Relaxed structures: amorphous Ge50Zn40Ga10 oxide

A learned potential made each cell by melting and quenching, and DFT then relaxed it at 0 K.

A cell of the glass, with its volume free (Ga4Ge20O62Zn16), relaxed in r2SCAN+rVV10:
102
Lattice="10.7257 0 0 0 10.7257 0 0 0 10.7257" pbc="T T T"
O 5.071 9.546 0.036
O 1.738 2.562 0.126
Ge 8.203 2.895 0.206
O 0.264 7.743 0.306
Zn 3.518 8.265 0.439
Ge 6.246 8.309 0.439
Zn 0.272 1.513 0.602
O 10.523 10.408 0.588
O 3.537 4.734 0.813
Zn 5 3.242 0.925
Zn 8.393 10.672 1.036
O 9.15 1.782 1.131
Ge 1.871 4.168 1.055
O 7.179 4.003 1.166
O 9.096 6.192 1.233
O 4.263 1.453 1.345
O 5.127 7.322 1.366
O 7.579 8.904 1.435
Ge 0.75 7.497 1.979
O 2.291 8.431 2.094
Ge 8.196 5.096 2.21
Zn 4.677 5.792 2.276
O 6.871 0.929 2.416
O 1.087 5.864 2.37
Ge 5.184 0.738 2.666
O 1.982 3.495 2.743
O 4.958 3.945 2.817
O 4.406 9.89 2.942
O 9.261 3.955 3.034
Zn 8.349 8.511 3.044
O 10.468 8.253 3.258
O 9.129 10.504 3.333
O 7.074 5.756 3.388
Ge 2.779 9.531 3.422
O 1.413 10.645 3.563
Ga 3.52 3.14 3.705
O 3.595 6.452 3.783
Zn 1.959 5.332 4
Ge 10.59 9.906 4.039
Zn 8.052 1.256 4.08
O 4.542 1.647 4.098
Zn 6.25 3.984 4.233
Ge 9.729 3.9 4.732
O 7.94 8.111 4.828
O 2.831 8.747 4.985
O 9.649 2.197 5.11
O 6.868 2.462 5.128
O 0.627 4.494 5.097
O 6.56 10.714 5.119
Ge 3.998 7.419 5.164
O 3.158 4.058 5.307
Ga 7.178 6.344 5.321
O 8.778 5.192 5.521
O 5.581 5.308 5.505
O 5.612 7.955 5.605
Ge 6.928 9.175 5.835
O 10.359 9.964 5.79
Ge 5.558 1.443 5.876
O 4.119 0.436 6.157
O 10.422 7.447 6.338
O 3.296 6.553 6.544
Zn 10.599 1.089 6.591
Ge 4.272 4.68 6.688
Ga 1.275 4.01 6.787
O 4.984 2.986 6.955
O 7.751 6.751 7.094
Ge 9.49 6.185 7.154
Ge 0.481 8.837 7.173
O 1.619 10.269 7.153
O 1.079 2.309 7.404
O 7.658 9.544 7.395
O 10.367 4.666 7.546
Ge 3.309 10.522 7.546
O 6.331 1.184 7.692
O 4.118 8.966 7.797
O 9.149 1.353 7.947
O 2.753 4.342 7.882
O 4.972 5.547 8.102
Ge 3.218 7.495 8.146
Zn 9.149 3.283 8.165
O 7.311 4.028 8.195
O 1.503 7.749 8.169
Ge 7.775 0.387 8.452
Ge 6.042 2.841 8.521
Zn 6.762 5.917 8.589
O 10.314 9.352 8.689
O 3.509 0.979 8.823
Zn 2.322 2.518 8.91
O 9.45 6.649 8.942
Zn 8.411 8.364 9.012
Zn 3.772 5.03 9.601
O 4.83 3.261 9.723
O 3.492 6.945 9.752
O 6.912 7.384 9.838
O 7.154 1.964 9.859
O 7.907 10.127 9.869
O 9.367 3.886 10.09
Ge 0.591 9.32 10.202
O 2.298 9.656 10.25
Ga 10.052 5.683 10.389
Zn 3.847 0.3 10.568
O 1.042 5.111 10.565

A cell of the glass, with its volume free (Ga4Ge20O62Zn16), relaxed in r2SCAN+rVV10:
102
Lattice="10.8897 0 0 0 10.8897 0 0 0 10.8897" pbc="T T T"
O 1.325 6.288 0.022
Ge 4.936 9.661 0.11
O 5.742 0.391 0.736
Zn 2.455 0.339 0.832
Zn 7.358 7.359 0.793
Zn 2.696 7.483 0.821
Zn 10.545 6.994 1.001
O 6.356 8.901 0.994
O 5.943 3.346 1.069
O 6.601 5.622 1.061
Ga 4.832 1.896 1.201
O 0.986 8.362 1.361
O 10.306 4.951 1.451
O 3.677 9.63 1.477
O 2.377 3.912 1.55
O 0.876 0.371 1.892
O 8.913 7.47 2.023
Zn 6.891 10.386 2.115
Ge 0.915 4.463 2.324
O 3.886 7.194 2.439
Ge 6.521 4.513 2.476
Ge 0.88 9.671 2.504
O 3.568 1.432 2.552
O 7.782 3.321 2.979
Ge 3.931 8.809 3.122
O 0.167 3.251 3.336
Zn 9.385 4.204 3.319
O 1.594 5.731 3.333
O 5.042 4.334 3.403
Zn 3.562 5.554 3.379
O 8.197 0.064 3.452
O 5.46 9.726 3.501
Ge 8.599 6.906 3.631
O 10.532 9.136 3.616
O 2.31 9.496 3.592
O 7.217 5.817 3.693
Ge 2.89 1.382 4.187
Zn 7.895 1.952 4.411
O 9.765 5.83 4.402
Ge 9.164 9.841 4.379
O 6.043 1.371 4.498
O 8.261 8.302 4.694
O 1.324 0.988 4.798
Zn 5.318 3.156 4.947
O 3.347 2.972 4.952
O 3.904 8.33 5.031
Ge 5.441 10.7 5.001
Zn 0.723 6.133 5.071
Zn 0.384 2.632 5.173
O 3.735 0.193 5.267
O 3.51 5.647 5.498
Zn 2.246 9.608 5.549
O 9.438 2.131 5.647
O 1.001 7.901 5.87
O 6.881 3.477 6.001
O 1.102 4.299 6.019
Zn 7.345 5.264 6.007
O 6.174 6.791 6.027
O 9.622 10.292 5.996
Ge 4.476 7.048 6.054
O 6.268 9.832 6.24
Ge 2.819 4.136 6.271
Zn 7.545 8.084 6.565
Ge 9.403 0.895 6.912
O 8.421 6.258 7.345
O 3.874 3.831 7.57
Ge 1.098 8.005 7.602
O 2.123 9.516 7.609
Zn 6.731 2.613 7.71
O 4.109 7.486 7.708
O 7.923 1.058 7.813
O 5.39 1.071 7.866
O 2.623 1.43 8.027
O 1.707 6.383 8.005
O 8.011 9.217 7.995
Ga 6.584 10.529 7.989
O 10.64 0.944 8.13
Ga 4.188 2.26 8.629
O 10.775 8.205 8.78
Ge 2.377 10.828 8.819
Ge 8.483 5.936 9.054
Ge 5.131 7.592 9.115
O 5.753 3.301 9.237
O 10.167 5.151 9.239
O 6.302 6.287 9.341
Ga 9.188 8.93 9.326
O 5.768 9.297 9.26
Ge 0.978 5.569 9.367
O 1.729 3.983 9.539
Ge 10.424 0.746 9.925
O 7.896 4.507 9.968
O 3.634 10.639 10.065
O 1.136 10.853 10.083
O 8.741 7.299 10.212
Ge 6.013 4.603 10.445
O 9.266 10.402 10.372
O 4.126 7.96 10.49
O 4.234 5.121 10.63
O 3.598 2.293 10.652
O 10.301 2.169 10.838
Zn 9.591 3.844 10.752
Ge 2.955 3.953 10.787

A cell of the glass, with its volume free (Ga4Ge20O62Zn16), relaxed in r2SCAN+rVV10:
102
Lattice="10.9446 0 0 0 10.9446 0 0 0 10.9446" pbc="T T T"
Zn 3.414 8.704 0.004
Ge 0.073 0.471 0.208
O 9.308 0.83 0.349
Ge 5.429 3.866 0.281
O 2.029 7.217 0.434
O 10.784 9.444 0.4
Zn 9.191 5.803 0.464
O 7.142 4.116 0.586
O 4.47 5.255 0.609
Ga 9.072 8.493 0.688
Ge 0.263 3.686 0.824
O 4.791 7.981 1.032
Zn 7.801 0.019 1.204
O 4.783 2.748 1.54
O 9.54 3.926 1.456
O 5.726 10.747 1.458
O 10.087 7.205 1.574
O 0.963 0.722 1.717
Ga 0.804 7.964 1.681
O 1.574 4.008 1.89
Ge 4.826 6.444 1.856
O 7.261 1.729 2.011
Ge 7.958 3.322 1.98
O 7.992 9.129 2.109
Zn 6.025 8.906 2.18
O 2.337 9.17 2.238
Ge 5.41 1.238 2.361
Zn 2.976 2.876 2.525
O 6.412 6.56 2.524
O 3.515 0.977 2.706
Ge 2.13 10.847 2.7
O 3.56 6.333 3.063
Zn 1.712 5.316 3.402
O 1.153 7.223 3.408
O 9.631 10.391 3.445
O 7.681 3.992 3.54
Ga 2.986 7.991 3.703
O 4.726 8.96 3.698
O 10.425 2.085 3.914
Zn 7.335 5.927 4.047
O 8.782 7.182 3.988
Ge 8.685 8.94 3.961
O 5.728 1.55 4.084
O 2.808 3.851 4.197
O 10.79 4.877 4.279
O 1.406 10.879 4.294
Ge 10.672 0.429 4.45
Zn 10.592 6.827 4.728
O 7.225 9.543 4.752
Ge 10.583 3.388 5.095
Zn 7.062 3.202 5.199
Ge 5.587 9.08 5.224
O 2.782 8.418 5.436
O 9.992 8.713 5.429
Ge 4.978 1.153 5.652
O 6.763 5.108 5.719
O 3.306 1.581 5.769
Ge 2.696 3.234 5.82
O 9.046 3.193 6.034
O 5.367 7.609 6.124
O 10.367 0.375 6.203
O 0.964 2.997 6.216
O 5.028 10.443 6.182
O 0.807 6.473 6.386
O 6.058 2.2 6.545
Ge 2.003 7.708 6.791
Ge 10.446 9.658 6.813
O 3.545 4.248 6.942
Ge 7.15 5.521 7.354
O 1.128 9.198 7.405
O 8.704 6.371 7.477
Ge 8.939 3.077 7.825
Zn 10.574 5.8 7.817
Ge 5.037 7.669 7.897
O 6.699 8.847 7.938
O 3.251 7.28 7.96
O 7.49 4.01 8.236
O 9.515 9.423 8.267
O 8.261 1.585 8.402
O 10.427 3.779 8.391
O 5.886 6.186 8.386
Zn 6.299 2.109 8.489
Zn 8.328 7.916 8.636
O 2.661 2.076 8.652
Ga 3.472 3.734 8.687
Zn 0.764 2.243 8.762
O 0.539 7.114 9.049
O 5.343 0.477 9.103
Zn 9.033 0.113 9.338
O 0.163 0.347 9.332
Zn 3.359 0.454 9.305
Ge 6.137 9.862 9.29
O 4.749 8.736 9.39
Zn 0.817 9.223 9.425
O 5.088 3.309 9.603
O 2.413 4.784 9.698
Ge 1.438 6.104 10.154
O 7.558 9.993 10.315
O 2.391 10.114 10.259
O 8.393 7.26 10.443
O 0.535 2.323 10.772
O 0.045 5.158 10.803

A cell of the glass, with its volume free (Ga4Ge20O62Zn16), relaxed in r2SCAN+rVV10:
102
Lattice="10.7622 0 0 0 10.7622 0 0 0 10.7622" pbc="T T T"
O 6.864 3.778 0.186
O 0.361 8.376 0.627
O 4.52 10.158 0.602
O 5.475 6.213 0.736
Zn 8.932 8.149 0.748
O 3.45 1.867 0.834
Zn 5.333 8.382 0.789
O 9.43 10.117 0.767
O 1.171 3.357 1.035
Ge 7.767 0.099 1.238
Zn 0.895 5.661 1.209
O 7.065 9.168 1.286
Ge 0.386 10.151 1.432
O 6.257 1.373 1.507
O 8.683 2.41 1.504
Ge 4.598 0.772 1.614
O 2.769 5.174 1.633
Ge 2.963 3.359 1.656
O 9.951 4.806 1.749
Ge 10.392 2.871 1.84
Ga 6.779 3.103 2.027
O 4.787 3.942 2.031
O 2.093 9.78 1.972
O 0.173 1.093 2.145
Ge 4.387 5.811 2.104
O 3.918 7.616 2.094
O 8.519 7.292 2.46
Ge 8.815 5.633 2.829
O 1.28 6.922 2.814
Ge 2.397 8.273 2.764
O 7.298 4.746 2.907
O 7.945 0.073 3.028
O 10.526 9.464 3.245
O 4.262 0.577 3.278
Zn 7.543 8.879 3.333
O 2.693 2.881 3.385
Zn 9.588 0.806 3.564
O 10.479 3.003 3.681
O 5.093 5.963 3.746
O 6.229 2.824 3.982
Ge 1.285 2.892 4.447
Ge 6.013 4.53 4.374
O 9.512 5.558 4.443
Zn 0.613 6.01 4.365
O 2.921 8.817 4.412
Zn 4.4 2.121 4.481
Zn 4.568 10.011 4.586
O 6.069 8.843 4.655
Ge 10.305 9.204 4.955
O 1.57 4.498 5.215
O 8.679 8.514 5.262
O 9.655 0.233 5.423
O 1.62 1.497 5.413
O 4.446 3.991 5.41
Zn 5.227 7.214 5.405
O 0.514 7.564 5.495
O 6.784 5.46 5.677
Zn 8.582 6.613 5.725
O 3.225 6.652 5.72
O 4.216 0.718 5.86
Ge 2.091 8.306 5.929
Ge 3.112 4.946 6.037
O 0.914 9.826 6.002
Ge 0.272 0.846 6.401
Zn 7.108 9.379 6.365
O 10.473 2.581 6.641
O 5.727 7.877 7.185
O 6.592 0.276 7.318
Ge 4.951 0.848 7.418
Zn 7.08 4.706 7.428
O 2.836 8.697 7.391
O 8.45 6.412 7.615
O 2.921 4.637 7.727
O 4.94 2.523 8.022
Ge 9.829 3.398 8.021
O 10.525 4.995 7.987
O 0.076 0.381 8.119
O 8.084 3.315 8.19
O 8.034 9.033 8.218
Ga 4.359 8.539 8.382
O 0.074 7.976 8.547
Zn 9.752 9.643 8.469
Ge 3.502 3.294 8.702
Ga 7.102 7.376 8.667
O 4.325 10.5 8.666
O 2.294 2.08 8.819
O 6.114 5.636 8.834
Ge 9.876 6.398 8.874
Zn 6.682 10.198 9.181
Ga 0.753 1.46 9.553
O 10.138 2.663 9.637
O 5.792 8.395 9.64
O 2.915 8.278 9.912
Ge 1.24 7.825 9.962
Zn 8.062 2.49 10.075
O 4.054 4.137 10.142
O 0.685 6.133 10.099
O 8.604 6.876 10.052
Zn 3.006 10.363 10.218
O 7.627 0.64 10.271
Ge 5.665 4.88 10.34
O 1.17 0.039 10.582

A cell of the glass, with its volume free (Ga4Ge20O62Zn16), relaxed in r2SCAN+rVV10:
102
Lattice="10.8578 0 0 0 10.8578 0 0 0 10.8578" pbc="T T T"
O 10.241 4.4 0.013
O 6.838 0.578 0.09
Ge 8.482 4.736 0.082
O 6.666 8.463 0.254
O 2.415 9.324 0.303
O 10.688 10.514 0.344
Zn 5.89 2.329 0.418
O 0.77 2.39 0.639
Ge 3.123 0.024 0.738
O 7.143 3.748 0.658
O 2.055 4.961 0.738
Ge 6.065 9.984 0.803
O 3.95 2.806 1.07
Zn 2.425 6.901 1.149
O 0.516 7.723 1.072
Zn 7.723 7.22 1.196
Ge 0.293 0.936 1.499
Ga 0.57 4.159 1.583
O 8.519 5.569 1.784
O 4.59 10.738 1.774
O 1.969 0.476 2.088
O 9.009 8.561 2.199
O 6.817 10.176 2.493
Zn 8.683 10.529 2.478
O 6.31 1.986 2.561
Zn 6.868 3.882 2.616
O 10.085 3.536 2.675
O 0.208 5.916 2.686
O 6.242 7.024 2.728
Ge 10.501 7.637 2.728
O 10.112 0.738 2.844
O 3.3 6.977 2.811
Ga 3.678 3.232 2.905
O 4.978 4.538 3.026
O 1.895 3.694 3.188
Ge 5.418 0.679 3.259
Ge 4.781 6.306 3.338
Ge 9.518 5.099 3.35
Zn 7.544 8.061 3.64
O 0.735 8.719 3.609
O 3.928 1.636 3.788
Zn 2.212 0.7 4.121
O 7.942 4.491 4.121
O 9.268 6.891 4.057
O 5.202 10.396 4.574
Ge 0.984 3.594 4.753
O 10.353 4.558 5.011
O 1.044 1.87 5.132
O 4.731 6.244 5.137
Ge 0.976 8.763 5.349
O 7.134 8.391 5.474
O 2.169 10.137 5.53
O 7.691 0.216 5.666
Ge 8.471 3.967 5.756
Ge 6.36 9.916 5.825
Zn 2.972 6.015 5.903
O 2.052 4.304 5.97
Zn 8.904 7.406 5.972
O 9.341 2.479 6.057
Zn 5.817 5.075 6.122
O 1.73 7.434 6.15
O 10.27 8.868 6.11
O 6.824 3.462 6.293
O 8.545 5.492 6.673
Ge 8.668 1.083 6.828
Ga 3.455 10.288 6.928
Zn 0.82 1.467 7.023
O 5.274 10.045 7.175
O 10.108 0.346 7.494
O 2.976 1.188 7.455
Zn 1.384 4.461 7.871
O 5.602 5.08 8.017
O 2.957 5.926 7.954
O 8.619 7.565 7.96
Zn 9.84 9.282 8.029
O 7.611 1.491 8.214
Zn 1.45 7.31 8.159
O 2.871 9.142 8.243
O 0.434 2.829 8.309
Zn 6.65 3.395 8.33
O 0.016 5.846 8.309
Ge 9.105 5.86 8.433
O 5.269 7.644 8.839
Ge 3.58 1.879 8.961
Ge 4.44 6.005 8.97
O 8.435 4.213 9.056
Zn 7.21 8.107 9.212
O 0.375 8.581 9.194
O 8.304 9.83 9.197
O 5.247 2.237 9.326
O 2.818 3.475 9.268
Ge 3.918 8.651 9.551
Ge 8.118 0.611 9.695
Ga 10.527 2.8 9.922
O 2.721 0.965 10.201
O 8.329 6.393 10.178
O 3.191 7.176 10.185
O 4.677 10.014 10.379
O 9.213 1.668 10.496
O 4.706 5.119 10.514
Ge 0.68 9.056 10.81
Ge 3.352 4.079 10.852

A cell of the glass, with its volume free (Ga4Ge20O62Zn16), relaxed in r2SCAN+rVV10:
102
Lattice="11.0071 0 0 0 11.0071 0 0 0 11.0071" pbc="T T T"
O 2.882 3.094 0.009
O 6.092 6.515 0.148
Ge 5.632 8.284 0.137
O 7.426 8.795 0.215
O 1.686 9.277 0.226
O 4.171 0.577 0.338
Ge 4.552 5.569 0.347
Ga 10.602 5.762 0.259
O 3.887 7.414 0.293
Ge 4.517 2.385 0.404
Ge 10.247 1.009 0.495
O 5.556 3.948 0.537
O 8.778 4.929 0.466
O 0.966 1.303 0.612
O 0.261 4.121 0.762
Ge 2.247 7.729 0.845
Ge 1.495 3.016 1.085
O 10.076 7.316 1.051
O 7.65 2.524 1.505
O 3.66 5.266 1.814
O 5.335 8.918 1.775
O 7.542 10.813 2.046
O 9.914 1.482 2.2
O 4.731 2.315 2.242
Ga 6.225 3.421 2.341
O 1.927 7.445 2.537
Ge 9.584 7.753 2.623
Ge 6.814 9.313 2.599
Ge 8.218 1.21 2.819
O 1.804 2.761 2.768
O 10.272 9.413 2.801
O 7.848 7.934 2.855
Zn 4.597 5.508 3.432
O 6.436 4.793 3.463
Zn 0.247 2.158 3.726
Zn 3.485 2.643 3.73
O 7.016 1.937 3.945
O 10.112 6.737 3.926
O 3.032 9.661 3.899
Ge 2.665 7.955 4.023
O 0.741 0.251 4.332
O 9.072 0.593 4.349
O 4.317 7.273 4.264
O 6.216 9.512 4.281
Ge 10.244 10.29 4.289
O 3.928 4.238 4.796
O 3.331 1.213 5.016
Ge 2.333 10.805 5.013
Ge 5.733 8.054 5.107
O 0.114 3.155 5.28
Zn 7.029 4.801 5.264
Ga 10.844 7.441 5.423
O 1.665 7.526 5.352
O 6.813 6.759 5.514
Ge 7.354 1.508 5.694
O 10.113 9.215 5.657
O 8.428 2.875 6.102
O 7.655 10.952 6.404
Ge 4.202 4.4 6.51
O 5.952 2.04 6.592
Ge 10.152 2.631 6.593
O 2.234 10.211 6.636
Zn 4.177 1.286 6.758
O 5.282 8.512 6.766
O 5.957 4.568 6.932
O 10.246 6.565 6.912
O 3.871 6.043 7.128
O 10.446 0.988 7.163
O 3.417 3.071 7.315
Zn 9.366 10.364 7.258
Zn 6.092 6.573 7.444
Zn 6.438 9.955 7.544
Zn 3.635 9.241 7.757
O 10.255 3.743 7.955
Zn 0.899 10.866 7.973
O 4.732 10.902 7.953
Ge 10.835 5.37 8.064
Zn 6.252 3.004 8.315
O 1.551 5.135 8.273
Zn 9.199 7.79 8.379
O 10.753 9.236 8.384
Ge 2.892 6.212 8.637
O 7.529 6.863 8.569
O 2.551 7.915 8.64
O 8.109 9.569 8.601
Zn 2.867 2.493 9.043
O 2.095 0.757 9.122
O 7.451 3.782 9.54
O 10.143 6.191 9.458
O 4.902 2.196 9.591
Zn 0.817 8.359 9.648
O 3.958 5.274 9.69
Ga 5.174 0.186 9.778
O 5.14 9.254 9.77
O 6.984 0.536 10.139
Zn 7.646 5.805 10.094
Ge 8.02 10.151 10.293
O 9.546 2.178 10.427
O 1.332 6.654 10.794
O 9.667 10.481 10.934
Zn 2.364 11.005 10.879
Ge 8.33 3.307 10.963
